Relaxed structures from a DFT study of these cases:
- a single Ru adatom on Cu(100)
- a 2-atom Ru cluster on Cu(100)
- a 3-atom Ru cluster on Cu(100)
- a 4-atom Ru cluster on Cu(100)
- a 5-atom Ru cluster on Cu(100)
- a 6-atom Ru cluster on Cu(100)

They can include metastable forms and reference structures, such as a clean host or a free molecule. Learned potentials proposed many of the starting structures, and made any amorphous part.

A slab (Cu80Ru3, net moment 6.3 μB), relaxed in r2SCAN+rVV10 with the first 32 atoms held:
83
Lattice="10.0709 0 0 0 10.0709 0 0 0 25.6" pbc="T T F"
Cu 0 0 2
Cu 2.518 0 2
Cu 5.035 0 2
Cu 7.553 0 2
Cu 0 2.518 2
Cu 2.518 2.518 2
Cu 5.035 2.518 2
Cu 7.553 2.518 2
Cu 0 5.035 2
Cu 2.518 5.035 2
Cu 5.035 5.035 2
Cu 7.553 5.035 2
Cu 0 7.553 2
Cu 2.518 7.553 2
Cu 5.035 7.553 2
Cu 7.553 7.553 2
Cu 1.259 1.259 3.78
Cu 3.777 1.259 3.78
Cu 6.294 1.259 3.78
Cu 8.812 1.259 3.78
Cu 1.259 3.777 3.78
Cu 3.777 3.777 3.78
Cu 6.294 3.777 3.78
Cu 8.812 3.777 3.78
Cu 1.259 6.294 3.78
Cu 3.777 6.294 3.78
Cu 6.294 6.294 3.78
Cu 8.812 6.294 3.78
Cu 1.259 8.812 3.78
Cu 3.777 8.812 3.78
Cu 6.294 8.812 3.78
Cu 8.812 8.812 3.78
Cu 2.523 0.003 5.573
Cu 5.03 0.003 5.573
Cu 0.002 2.518 5.556
Cu 2.525 2.518 5.575
Cu 5.028 2.518 5.575
Cu 7.551 2.518 5.556
Cu 0.003 5.04 5.559
Cu 2.524 5.033 5.573
Cu 5.03 5.033 5.573
Cu 7.55 5.04 5.559
Cu 2.521 7.553 5.568
Cu 5.032 7.553 5.569
Cu 7.557 7.553 5.559
Cu 10.067 7.553 5.56
Cu 0.003 10.067 5.559
Cu 7.55 10.067 5.559
Cu 1.255 1.253 7.34
Cu 6.299 1.252 7.34
Cu 8.812 1.252 7.334
Cu 1.255 3.783 7.34
Cu 6.299 3.783 7.34
Cu 8.812 3.784 7.334
Cu 1.258 6.3 7.348
Cu 6.296 6.3 7.347
Cu 1.258 8.807 7.348
Cu 6.296 8.807 7.347
Cu 3.777 1.268 7.397
Cu 3.777 3.767 7.397
Cu 3.776 6.288 7.365
Cu 8.812 6.296 7.353
Cu 3.776 8.818 7.365
Cu 8.812 8.81 7.353
Cu 7.56 0.002 9.08
Cu 10.064 0.002 9.08
Cu 2.365 2.518 9.12
Cu 5.188 2.518 9.12
Cu 7.601 2.518 9.07
Cu 10.023 2.518 9.07
Cu 7.56 5.033 9.08
Cu 10.064 5.033 9.08
Cu 2.479 5.079 9.125
Cu 5.074 5.079 9.124
Cu 0.004 7.553 9.081
Cu 2.517 7.553 9.1
Cu 5.036 7.553 9.1
Cu 7.55 7.553 9.081
Cu 2.479 10.027 9.125
Cu 5.074 10.027 9.124
Ru 3.776 1.311 10.79
Ru 3.776 3.725 10.791
Ru 3.753 2.518 12.82

A slab (Cu80Ru3, net moment 4.9 μB), relaxed in RPBE with the first 32 atoms held:
83
Lattice="10.3891 0 0 0 10.3891 0 0 0 26.409" pbc="T T F"
Cu 0 0 2.063
Cu 2.598 0 2.063
Cu 5.194 0 2.063
Cu 7.792 0 2.063
Cu 0 2.598 2.063
Cu 2.598 2.598 2.063
Cu 5.194 2.598 2.063
Cu 7.792 2.598 2.063
Cu 0 5.194 2.063
Cu 2.598 5.194 2.063
Cu 5.194 5.194 2.063
Cu 7.792 5.194 2.063
Cu 0 7.792 2.063
Cu 2.598 7.792 2.063
Cu 5.194 7.792 2.063
Cu 7.792 7.792 2.063
Cu 1.299 1.299 3.9
Cu 3.896 1.299 3.9
Cu 6.493 1.299 3.9
Cu 9.091 1.299 3.9
Cu 1.299 3.896 3.9
Cu 3.896 3.896 3.9
Cu 6.493 3.896 3.9
Cu 9.091 3.896 3.9
Cu 1.299 6.493 3.9
Cu 3.896 6.493 3.9
Cu 6.493 6.493 3.9
Cu 9.091 6.493 3.9
Cu 1.299 9.091 3.9
Cu 3.896 9.091 3.9
Cu 6.493 9.091 3.9
Cu 9.091 9.091 3.9
Cu 7.791 -0.001 5.745
Cu 2.601 2.594 5.741
Cu 5.204 2.592 5.737
Cu 7.794 2.595 5.736
Cu 10.379 2.595 5.728
Cu 2.6 5.205 5.728
Cu 5.201 5.199 5.737
Cu 7.788 5.2 5.741
Cu 10.379 5.205 5.724
Cu 2.6 7.79 5.736
Cu 5.196 7.793 5.745
Cu 7.788 7.796 5.745
Cu 10.384 7.796 5.74
Cu 2.603 10.38 5.737
Cu 5.201 10.383 5.74
Cu 10.385 10.383 5.737
Cu 1.296 1.281 7.547
Cu 1.278 3.916 7.518
Cu 3.913 3.899 7.547
Cu 3.906 1.289 7.568
Cu 6.492 1.3 7.588
Cu 9.107 1.294 7.587
Cu 6.494 3.898 7.576
Cu 9.094 3.898 7.573
Cu 1.297 6.49 7.573
Cu 3.901 6.477 7.588
Cu 6.478 6.486 7.6
Cu 9.083 6.501 7.582
Cu 1.298 9.09 7.576
Cu 3.895 9.092 7.589
Cu 6.486 9.099 7.597
Cu 9.099 9.106 7.599
Cu 2.535 2.659 9.242
Cu 10.379 5.205 9.349
Cu 0.011 0.004 9.445
Cu 7.797 0.01 9.369
Cu 5.299 2.609 9.417
Cu 7.831 2.601 9.351
Cu 10.377 2.622 9.393
Cu 2.572 5.206 9.393
Cu 5.191 5.185 9.445
Cu 7.792 5.195 9.357
Cu 0 7.792 9.357
Cu 2.595 7.751 9.353
Cu 5.186 7.788 9.37
Cu 7.787 7.797 9.357
Cu 2.587 10.283 9.417
Cu 5.199 10.387 9.429
Ru 1.437 1.392 11.146
Ru 3.8 3.76 11.146
Ru 3.789 1.407 11.169

A slab (Cu80Ru3, net moment 4.1 μB), relaxed in PBEsol with the first 32 atoms held:
83
Lattice="10.08 0 0 0 10.08 0 0 0 25.623" pbc="T T F"
Cu 0 0 2.002
Cu 2.52 0 2.002
Cu 5.04 0 2.002
Cu 7.56 0 2.002
Cu 0 2.52 2.002
Cu 2.52 2.52 2.002
Cu 5.04 2.52 2.002
Cu 7.56 2.52 2.002
Cu 0 5.04 2.002
Cu 2.52 5.04 2.002
Cu 5.04 5.04 2.002
Cu 7.56 5.04 2.002
Cu 0 7.56 2.002
Cu 2.52 7.56 2.002
Cu 5.04 7.56 2.002
Cu 7.56 7.56 2.002
Cu 1.26 1.26 3.783
Cu 3.78 1.26 3.783
Cu 6.3 1.26 3.783
Cu 8.82 1.26 3.783
Cu 1.26 3.78 3.783
Cu 3.78 3.78 3.783
Cu 6.3 3.78 3.783
Cu 8.82 3.78 3.783
Cu 1.26 6.3 3.783
Cu 3.78 6.3 3.783
Cu 6.3 6.3 3.783
Cu 8.82 6.3 3.783
Cu 1.26 8.82 3.783
Cu 3.78 8.82 3.783
Cu 6.3 8.82 3.783
Cu 8.82 8.82 3.783
Cu 7.56 -0.001 5.574
Cu 2.524 2.516 5.575
Cu 5.048 2.516 5.569
Cu 7.562 2.519 5.566
Cu 10.071 2.516 5.56
Cu 2.523 5.049 5.56
Cu 5.047 5.046 5.567
Cu 7.556 5.046 5.571
Cu 10.069 5.05 5.556
Cu 2.522 7.558 5.566
Cu 5.042 7.56 5.574
Cu 7.557 7.563 5.575
Cu 10.074 7.564 5.57
Cu 2.524 10.072 5.568
Cu 5.046 10.074 5.569
Cu 10.075 10.073 5.566
Cu 1.251 1.237 7.327
Cu 3.794 1.247 7.347
Cu 1.238 3.801 7.297
Cu 3.803 3.79 7.327
Cu 8.819 3.784 7.348
Cu 1.255 6.301 7.348
Cu 6.304 1.261 7.359
Cu 8.834 1.254 7.365
Cu 6.304 3.786 7.353
Cu 3.786 6.287 7.365
Cu 6.287 6.296 7.376
Cu 8.812 6.308 7.362
Cu 1.255 8.815 7.354
Cu 3.78 8.816 7.359
Cu 6.296 8.825 7.369
Cu 8.825 8.833 7.376
Cu 2.467 2.573 8.951
Cu 7.559 0.009 9.103
Cu 5.149 2.534 9.129
Cu 7.599 2.519 9.085
Cu 10.063 2.55 9.114
Cu 7.558 5.038 9.09
Cu 2.488 5.056 9.112
Cu 10.069 5.051 9.083
Cu 2.521 7.517 9.086
Cu 0.002 7.561 9.09
Cu 5.031 7.565 9.104
Cu 7.556 7.565 9.089
Cu 2.509 9.969 9.13
Cu 5.051 10.072 9.143
Cu 10.077 -0.001 9.174
Cu 5.04 5.046 9.174
Ru 3.696 1.349 10.821
Ru 1.39 1.361 10.807
Ru 3.677 3.655 10.806

A slab (Cu80Ru3, net moment 5.2 μB), relaxed in RPBE with the first 32 atoms held:
83
Lattice="10.3891 0 0 0 10.3891 0 0 0 26.409" pbc="T T F"
Cu 0 0 2.063
Cu 2.598 0 2.063
Cu 5.194 0 2.063
Cu 7.792 0 2.063
Cu 0 2.598 2.063
Cu 2.598 2.598 2.063
Cu 5.194 2.598 2.063
Cu 7.792 2.598 2.063
Cu 0 5.194 2.063
Cu 2.598 5.194 2.063
Cu 5.194 5.194 2.063
Cu 7.792 5.194 2.063
Cu 0 7.792 2.063
Cu 2.598 7.792 2.063
Cu 5.194 7.792 2.063
Cu 7.792 7.792 2.063
Cu 1.299 1.299 3.9
Cu 3.896 1.299 3.9
Cu 6.493 1.299 3.9
Cu 9.091 1.299 3.9
Cu 1.299 3.896 3.9
Cu 3.896 3.896 3.9
Cu 6.493 3.896 3.9
Cu 9.091 3.896 3.9
Cu 1.299 6.493 3.9
Cu 3.896 6.493 3.9
Cu 6.493 6.493 3.9
Cu 9.091 6.493 3.9
Cu 1.299 9.091 3.9
Cu 3.896 9.091 3.9
Cu 6.493 9.091 3.9
Cu 9.091 9.091 3.9
Cu 2.604 0.005 5.747
Cu 5.188 0.005 5.747
Cu 0.005 2.598 5.728
Cu 7.787 2.598 5.728
Cu 0.005 5.199 5.731
Cu 2.604 5.19 5.747
Cu 5.188 5.19 5.747
Cu 7.787 5.199 5.731
Cu 2.603 7.792 5.742
Cu 5.189 7.792 5.743
Cu 7.796 7.792 5.73
Cu 10.386 7.792 5.73
Cu 0.005 10.385 5.731
Cu 7.787 10.385 5.731
Cu 2.608 2.598 5.752
Cu 5.185 2.598 5.752
Cu 1.3 1.294 7.571
Cu 3.896 1.308 7.637
Cu 6.492 1.294 7.571
Cu 9.091 1.29 7.553
Cu 1.3 3.901 7.571
Cu 3.896 3.887 7.637
Cu 6.492 3.901 7.571
Cu 9.091 3.904 7.554
Cu 1.299 6.497 7.572
Cu 3.896 6.482 7.597
Cu 6.493 6.497 7.572
Cu 9.091 6.495 7.574
Cu 1.299 9.087 7.572
Cu 3.896 9.102 7.597
Cu 6.493 9.087 7.572
Cu 9.091 9.089 7.574
Cu 7.803 0.001 9.348
Cu 10.378 0.001 9.348
Cu 7.843 2.597 9.332
Cu 10.338 2.597 9.333
Cu 7.803 5.194 9.348
Cu 10.378 5.194 9.348
Cu 0.004 7.792 9.35
Cu 2.439 2.597 9.418
Cu 5.353 2.597 9.417
Cu 2.548 5.242 9.416
Cu 5.245 5.242 9.416
Cu 2.593 7.792 9.367
Cu 5.199 7.792 9.367
Cu 7.789 7.792 9.35
Cu 2.547 10.342 9.416
Cu 5.245 10.342 9.416
Ru 3.895 1.337 11.066
Ru 3.895 3.858 11.066
Ru 3.878 2.598 13.04

A slab (Cu80Ru3, net moment 3.3 μB), relaxed in PBEsol with the first 32 atoms held:
83
Lattice="10.08 0 0 0 10.08 0 0 0 25.623" pbc="T T F"
Cu 0 0 2.002
Cu 2.52 0 2.002
Cu 5.04 0 2.002
Cu 7.56 0 2.002
Cu 0 2.52 2.002
Cu 2.52 2.52 2.002
Cu 5.04 2.52 2.002
Cu 7.56 2.52 2.002
Cu 0 5.04 2.002
Cu 2.52 5.04 2.002
Cu 5.04 5.04 2.002
Cu 7.56 5.04 2.002
Cu 0 7.56 2.002
Cu 2.52 7.56 2.002
Cu 5.04 7.56 2.002
Cu 7.56 7.56 2.002
Cu 1.26 1.26 3.783
Cu 3.78 1.26 3.783
Cu 6.3 1.26 3.783
Cu 8.82 1.26 3.783
Cu 1.26 3.78 3.783
Cu 3.78 3.78 3.783
Cu 6.3 3.78 3.783
Cu 8.82 3.78 3.783
Cu 1.26 6.3 3.783
Cu 3.78 6.3 3.783
Cu 6.3 6.3 3.783
Cu 8.82 6.3 3.783
Cu 1.26 8.82 3.783
Cu 3.78 8.82 3.783
Cu 6.3 8.82 3.783
Cu 8.82 8.82 3.783
Cu 2.529 0.008 5.578
Cu 5.031 0.008 5.578
Cu 0.007 2.52 5.558
Cu 2.534 2.52 5.589
Cu 5.026 2.52 5.589
Cu 7.553 2.52 5.559
Cu 0.004 5.043 5.559
Cu 2.529 5.032 5.578
Cu 5.031 5.032 5.578
Cu 7.556 5.043 5.559
Cu 2.527 7.56 5.571
Cu 5.033 7.56 5.571
Cu 7.567 7.56 5.555
Cu 10.074 7.56 5.555
Cu 0.004 10.077 5.559
Cu 7.556 10.077 5.559
Cu 1.258 1.252 7.346
Cu 6.303 1.252 7.346
Cu 8.82 1.254 7.328
Cu 1.257 3.788 7.346
Cu 6.303 3.788 7.346
Cu 8.82 3.786 7.329
Cu 1.254 6.309 7.336
Cu 6.307 6.31 7.336
Cu 8.82 6.3 7.349
Cu 1.254 8.811 7.336
Cu 6.307 8.81 7.336
Cu 8.82 8.82 7.348
Cu 3.78 1.264 7.438
Cu 3.78 3.776 7.438
Cu 3.78 6.289 7.373
Cu 3.78 8.832 7.372
Cu 7.58 0.002 9.077
Cu 10.061 0.002 9.077
Cu 2.357 2.52 9.14
Cu 5.203 2.52 9.138
Cu 7.612 2.52 9.064
Cu 10.028 2.52 9.065
Cu 7.58 5.038 9.077
Cu 10.06 5.038 9.077
Cu 2.435 5.112 9.135
Cu 5.125 5.113 9.134
Cu 0.004 7.56 9.075
Cu 2.515 7.56 9.093
Cu 5.045 7.56 9.093
Cu 7.557 7.56 9.075
Cu 2.435 10.007 9.134
Cu 5.125 10.007 9.134
Ru 3.779 1.227 10.69
Ru 3.779 3.813 10.689
Ru 3.758 2.521 12.533

A slab (Cu80Ru4, net moment 6.2 μB), relaxed in r2SCAN+rVV10 with the first 32 atoms held:
84
Lattice="10.0709 0 0 0 10.0709 0 0 0 25.6" pbc="T T F"
Cu 0 0 2
Cu 2.518 0 2
Cu 5.035 0 2
Cu 7.553 0 2
Cu 0 2.518 2
Cu 2.518 2.518 2
Cu 5.035 2.518 2
Cu 7.553 2.518 2
Cu 0 5.035 2
Cu 2.518 5.035 2
Cu 5.035 5.035 2
Cu 7.553 5.035 2
Cu 0 7.553 2
Cu 2.518 7.553 2
Cu 5.035 7.553 2
Cu 7.553 7.553 2
Cu 1.259 1.259 3.78
Cu 3.777 1.259 3.78
Cu 6.294 1.259 3.78
Cu 8.812 1.259 3.78
Cu 1.259 3.777 3.78
Cu 3.777 3.777 3.78
Cu 6.294 3.777 3.78
Cu 8.812 3.777 3.78
Cu 1.259 6.294 3.78
Cu 3.777 6.294 3.78
Cu 6.294 6.294 3.78
Cu 8.812 6.294 3.78
Cu 1.259 8.812 3.78
Cu 3.777 8.812 3.78
Cu 6.294 8.812 3.78
Cu 8.812 8.812 3.78
Cu 0 0 5.562
Cu 2.522 0 5.572
Cu 5.035 0 5.571
Cu 7.549 0 5.572
Cu 0 2.506 5.56
Cu 2.527 2.509 5.561
Cu 5.035 2.514 5.572
Cu 7.544 2.509 5.561
Cu 0 5.035 5.565
Cu 2.53 5.035 5.561
Cu 5.035 5.035 5.563
Cu 7.541 5.035 5.561
Cu 0 7.565 5.56
Cu 2.527 7.563 5.561
Cu 5.035 7.558 5.572
Cu 7.544 7.563 5.561
Cu 1.276 3.76 7.309
Cu 8.795 3.76 7.309
Cu 1.276 6.312 7.309
Cu 8.795 6.312 7.309
Cu 1.263 1.259 7.354
Cu 3.774 1.262 7.373
Cu 6.297 1.262 7.373
Cu 8.808 1.259 7.354
Cu 3.777 3.772 7.354
Cu 6.294 3.772 7.355
Cu 3.777 6.299 7.354
Cu 6.294 6.299 7.354
Cu 1.263 8.812 7.354
Cu 3.774 8.809 7.373
Cu 6.298 8.809 7.373
Cu 8.808 8.812 7.354
Cu 0 5.036 8.938
Cu 0 0 9.091
Cu 2.512 0 9.104
Cu 5.036 0 9.095
Cu 7.56 0 9.104
Cu 0 2.463 9.107
Cu 5.035 2.524 9.104
Cu 2.572 5.035 9.107
Cu 5.035 5.036 9.092
Cu 7.499 5.036 9.107
Cu 5.035 7.547 9.104
Cu 0 7.608 9.107
Cu 2.52 2.515 9.152
Cu 7.55 2.515 9.152
Cu 2.521 7.556 9.152
Cu 7.551 7.556 9.152
Ru 1.179 3.857 10.908
Ru 8.892 3.857 10.908
Ru 1.179 6.214 10.908
Ru 8.892 6.215 10.908

A slab (Cu80Ru4, net moment 6.4 μB), relaxed in r2SCAN+rVV10 with the first 32 atoms held:
84
Lattice="10.0709 0 0 0 10.0709 0 0 0 25.6" pbc="T T F"
Cu 0 0 2
Cu 2.518 0 2
Cu 5.035 0 2
Cu 7.553 0 2
Cu 0 2.518 2
Cu 2.518 2.518 2
Cu 5.035 2.518 2
Cu 7.553 2.518 2
Cu 0 5.035 2
Cu 2.518 5.035 2
Cu 5.035 5.035 2
Cu 7.553 5.035 2
Cu 0 7.553 2
Cu 2.518 7.553 2
Cu 5.035 7.553 2
Cu 7.553 7.553 2
Cu 1.259 1.259 3.78
Cu 3.777 1.259 3.78
Cu 6.294 1.259 3.78
Cu 8.812 1.259 3.78
Cu 1.259 3.777 3.78
Cu 3.777 3.777 3.78
Cu 6.294 3.777 3.78
Cu 8.812 3.777 3.78
Cu 1.259 6.294 3.78
Cu 3.777 6.294 3.78
Cu 6.294 6.294 3.78
Cu 8.812 6.294 3.78
Cu 1.259 8.812 3.78
Cu 3.777 8.812 3.78
Cu 6.294 8.812 3.78
Cu 8.812 8.812 3.78
Cu 0.005 2.522 5.55
Cu 2.516 2.514 5.56
Cu 5.031 2.512 5.555
Cu 7.551 2.517 5.551
Cu 0.005 5.032 5.55
Cu 2.516 5.039 5.561
Cu 5.031 5.041 5.555
Cu 7.552 5.037 5.551
Cu 0.003 7.56 5.57
Cu 2.524 7.561 5.577
Cu 5.034 7.566 5.583
Cu 7.547 7.562 5.579
Cu 0.003 10.064 5.57
Cu 2.524 10.063 5.576
Cu 5.034 10.058 5.583
Cu 7.547 10.062 5.579
Cu 1.251 1.262 7.341
Cu 6.29 1.262 7.34
Cu 8.825 1.273 7.318
Cu 3.768 3.777 7.337
Cu 6.289 3.776 7.32
Cu 8.82 3.777 7.331
Cu 1.251 6.292 7.342
Cu 6.29 6.291 7.34
Cu 8.825 6.281 7.319
Cu 3.776 1.258 7.351
Cu 1.259 3.777 7.35
Cu 3.775 6.296 7.351
Cu 1.261 8.812 7.378
Cu 3.786 8.812 7.418
Cu 6.294 8.812 7.431
Cu 8.809 8.812 7.373
Cu 0.016 0.03 9.14
Cu 2.465 0.066 9.122
Cu 7.604 0.157 9.098
Cu 2.514 2.53 9.082
Cu 10.066 2.521 9.078
Cu 5.037 2.558 9.071
Cu 7.548 2.564 9.063
Cu 2.514 5.024 9.082
Cu 5.037 4.994 9.071
Cu 7.548 4.989 9.063
Cu 10.066 5.033 9.078
Cu 7.603 7.396 9.098
Cu 0.016 7.524 9.14
Cu 2.465 7.488 9.124
Cu 5.032 0.129 9.175
Cu 5.031 7.423 9.176
Ru 6.406 8.81 10.741
Ru 3.721 8.812 10.803
Ru 8.727 8.813 10.836
Ru 5.033 8.774 12.639

A slab (Cu80Ru4, net moment 5.4 μB), relaxed in RPBE with the first 32 atoms held:
84
Lattice="10.3891 0 0 0 10.3891 0 0 0 26.409" pbc="T T F"
Cu 0 0 2.063
Cu 2.598 0 2.063
Cu 5.194 0 2.063
Cu 7.792 0 2.063
Cu 0 2.598 2.063
Cu 2.598 2.598 2.063
Cu 5.194 2.598 2.063
Cu 7.792 2.598 2.063
Cu 0 5.194 2.063
Cu 2.598 5.194 2.063
Cu 5.194 5.194 2.063
Cu 7.792 5.194 2.063
Cu 0 7.792 2.063
Cu 2.598 7.792 2.063
Cu 5.194 7.792 2.063
Cu 7.792 7.792 2.063
Cu 1.299 1.299 3.9
Cu 3.896 1.299 3.9
Cu 6.493 1.299 3.9
Cu 9.091 1.299 3.9
Cu 1.299 3.896 3.9
Cu 3.896 3.896 3.9
Cu 6.493 3.896 3.9
Cu 9.091 3.896 3.9
Cu 1.299 6.493 3.9
Cu 3.896 6.493 3.9
Cu 6.493 6.493 3.9
Cu 9.091 6.493 3.9
Cu 1.299 9.091 3.9
Cu 3.896 9.091 3.9
Cu 6.493 9.091 3.9
Cu 9.091 9.091 3.9
Cu 0 0 5.735
Cu 2.602 0 5.746
Cu 5.195 0 5.747
Cu 7.788 0 5.746
Cu 0 2.583 5.73
Cu 2.607 2.588 5.734
Cu 5.195 2.593 5.746
Cu 7.782 2.588 5.734
Cu 0 5.195 5.731
Cu 2.612 5.195 5.73
Cu 5.195 5.195 5.736
Cu 7.778 5.195 5.73
Cu 0 7.806 5.73
Cu 2.607 7.802 5.734
Cu 5.195 7.796 5.746
Cu 7.782 7.802 5.734
Cu 1.313 3.882 7.527
Cu 9.076 3.882 7.527
Cu 1.313 6.508 7.527
Cu 9.076 6.508 7.527
Cu 1.301 1.304 7.583
Cu 3.889 1.306 7.602
Cu 6.501 1.306 7.602
Cu 9.088 1.304 7.583
Cu 3.89 3.893 7.583
Cu 6.499 3.893 7.583
Cu 3.89 6.496 7.583
Cu 6.499 6.496 7.583
Cu 1.301 9.085 7.583
Cu 3.889 9.083 7.602
Cu 6.501 9.083 7.602
Cu 9.088 9.085 7.583
Cu 0 5.195 9.209
Cu 0 0 9.352
Cu 2.59 0 9.369
Cu 5.195 0 9.36
Cu 7.799 0 9.369
Cu 0 2.548 9.394
Cu 2.59 2.605 9.44
Cu 5.195 2.604 9.37
Cu 7.799 2.605 9.44
Cu 2.647 5.195 9.394
Cu 5.195 5.195 9.352
Cu 7.742 5.195 9.394
Cu 0 7.842 9.394
Cu 2.59 7.785 9.44
Cu 5.195 7.785 9.37
Cu 7.799 7.785 9.44
Ru 1.187 4.008 11.227
Ru 9.203 4.008 11.227
Ru 1.187 6.382 11.227
Ru 9.203 6.381 11.227

A slab (Cu80Ru4, net moment 4 μB), relaxed in PBEsol with the first 32 atoms held:
84
Lattice="10.08 0 0 0 10.08 0 0 0 25.623" pbc="T T F"
Cu 0 0 2.002
Cu 2.52 0 2.002
Cu 5.04 0 2.002
Cu 7.56 0 2.002
Cu 0 2.52 2.002
Cu 2.52 2.52 2.002
Cu 5.04 2.52 2.002
Cu 7.56 2.52 2.002
Cu 0 5.04 2.002
Cu 2.52 5.04 2.002
Cu 5.04 5.04 2.002
Cu 7.56 5.04 2.002
Cu 0 7.56 2.002
Cu 2.52 7.56 2.002
Cu 5.04 7.56 2.002
Cu 7.56 7.56 2.002
Cu 1.26 1.26 3.783
Cu 3.78 1.26 3.783
Cu 6.3 1.26 3.783
Cu 8.82 1.26 3.783
Cu 1.26 3.78 3.783
Cu 3.78 3.78 3.783
Cu 6.3 3.78 3.783
Cu 8.82 3.78 3.783
Cu 1.26 6.3 3.783
Cu 3.78 6.3 3.783
Cu 6.3 6.3 3.783
Cu 8.82 6.3 3.783
Cu 1.26 8.82 3.783
Cu 3.78 8.82 3.783
Cu 6.3 8.82 3.783
Cu 8.82 8.82 3.783
Cu 0 0 5.565
Cu 2.525 0 5.574
Cu 5.04 0 5.577
Cu 7.556 0 5.574
Cu 0 2.508 5.562
Cu 2.53 2.51 5.564
Cu 5.04 2.516 5.574
Cu 7.55 2.51 5.563
Cu 0 5.04 5.569
Cu 2.532 5.04 5.563
Cu 5.04 5.04 5.566
Cu 7.548 5.04 5.562
Cu 0 7.572 5.562
Cu 2.53 7.57 5.563
Cu 5.04 7.564 5.574
Cu 7.55 7.57 5.563
Cu 1.279 3.761 7.311
Cu 8.801 3.761 7.31
Cu 1.279 6.319 7.311
Cu 8.801 6.319 7.31
Cu 1.265 1.261 7.357
Cu 3.776 1.264 7.377
Cu 6.304 1.264 7.377
Cu 8.815 1.261 7.356
Cu 3.779 3.775 7.357
Cu 6.301 3.775 7.357
Cu 3.779 6.305 7.357
Cu 6.301 6.305 7.357
Cu 1.265 8.819 7.356
Cu 3.776 8.816 7.377
Cu 6.304 8.816 7.377
Cu 8.815 8.819 7.356
Cu 0 5.04 8.929
Cu 0 0 9.085
Cu 2.514 0 9.101
Cu 5.04 0 9.092
Cu 7.566 0 9.101
Cu 0 2.461 9.114
Cu 5.04 2.526 9.101
Cu 2.579 5.04 9.114
Cu 5.04 5.04 9.086
Cu 7.502 5.04 9.114
Cu 0 7.619 9.114
Cu 5.04 7.554 9.101
Cu 2.522 2.518 9.161
Cu 7.558 2.518 9.161
Cu 2.522 7.562 9.161
Cu 7.558 7.562 9.161
Ru 1.165 3.875 10.883
Ru 8.915 3.875 10.883
Ru 1.165 6.205 10.883
Ru 8.915 6.205 10.883

A slab (Cu80Ru4, net moment 2.3 μB), relaxed in RPBE with the first 32 atoms held:
84
Lattice="10.3891 0 0 0 10.3891 0 0 0 26.409" pbc="T T F"
Cu 0 0 2.063
Cu 2.598 0 2.063
Cu 5.194 0 2.063
Cu 7.792 0 2.063
Cu 0 2.598 2.063
Cu 2.598 2.598 2.063
Cu 5.194 2.598 2.063
Cu 7.792 2.598 2.063
Cu 0 5.194 2.063
Cu 2.598 5.194 2.063
Cu 5.194 5.194 2.063
Cu 7.792 5.194 2.063
Cu 0 7.792 2.063
Cu 2.598 7.792 2.063
Cu 5.194 7.792 2.063
Cu 7.792 7.792 2.063
Cu 1.299 1.299 3.9
Cu 3.896 1.299 3.9
Cu 6.493 1.299 3.9
Cu 9.091 1.299 3.9
Cu 1.299 3.896 3.9
Cu 3.896 3.896 3.9
Cu 6.493 3.896 3.9
Cu 9.091 3.896 3.9
Cu 1.299 6.493 3.9
Cu 3.896 6.493 3.9
Cu 6.493 6.493 3.9
Cu 9.091 6.493 3.9
Cu 1.299 9.091 3.9
Cu 3.896 9.091 3.9
Cu 6.493 9.091 3.9
Cu 9.091 9.091 3.9
Cu 0.005 2.6 5.719
Cu 2.599 2.591 5.732
Cu 5.189 2.587 5.727
Cu 7.789 2.595 5.721
Cu 0.005 5.192 5.72
Cu 2.599 5.202 5.732
Cu 5.189 5.205 5.727
Cu 7.789 5.197 5.721
Cu 0.005 7.8 5.743
Cu 0.005 10.381 5.743
Cu 2.606 7.803 5.754
Cu 5.19 7.806 5.758
Cu 7.785 7.803 5.752
Cu 2.606 10.378 5.754
Cu 5.19 10.375 5.758
Cu 7.785 10.378 5.752
Cu 9.102 1.309 7.54
Cu 6.485 3.896 7.534
Cu 9.099 3.896 7.546
Cu 9.102 6.483 7.541
Cu 1.29 1.301 7.561
Cu 3.899 1.287 7.589
Cu 6.486 1.294 7.57
Cu 1.299 3.896 7.565
Cu 3.89 3.896 7.556
Cu 1.291 6.492 7.561
Cu 3.899 6.505 7.589
Cu 6.486 6.498 7.57
Cu 1.305 9.091 7.613
Cu 6.492 9.091 7.648
Cu 9.085 9.09 7.601
Cu 3.907 9.091 7.675
Cu 2.594 2.622 9.348
Cu 5.197 2.635 9.335
Cu 10.386 2.602 9.339
Cu 7.786 2.652 9.319
Cu 7.786 5.14 9.319
Cu 2.594 5.17 9.348
Cu 5.197 5.156 9.334
Cu 10.386 5.19 9.34
Cu 0.001 0.03 9.418
Cu 2.528 0.102 9.413
Cu 7.835 0.179 9.383
Cu 7.836 7.613 9.384
Cu 2.528 7.69 9.414
Cu 0.002 7.762 9.419
Cu 5.226 0.114 9.491
Cu 5.227 7.678 9.49
Ru 3.812 9.089 11.021
Ru 6.694 9.087 11.117
Ru 8.965 9.092 11.1
Ru 5.184 9.057 12.841
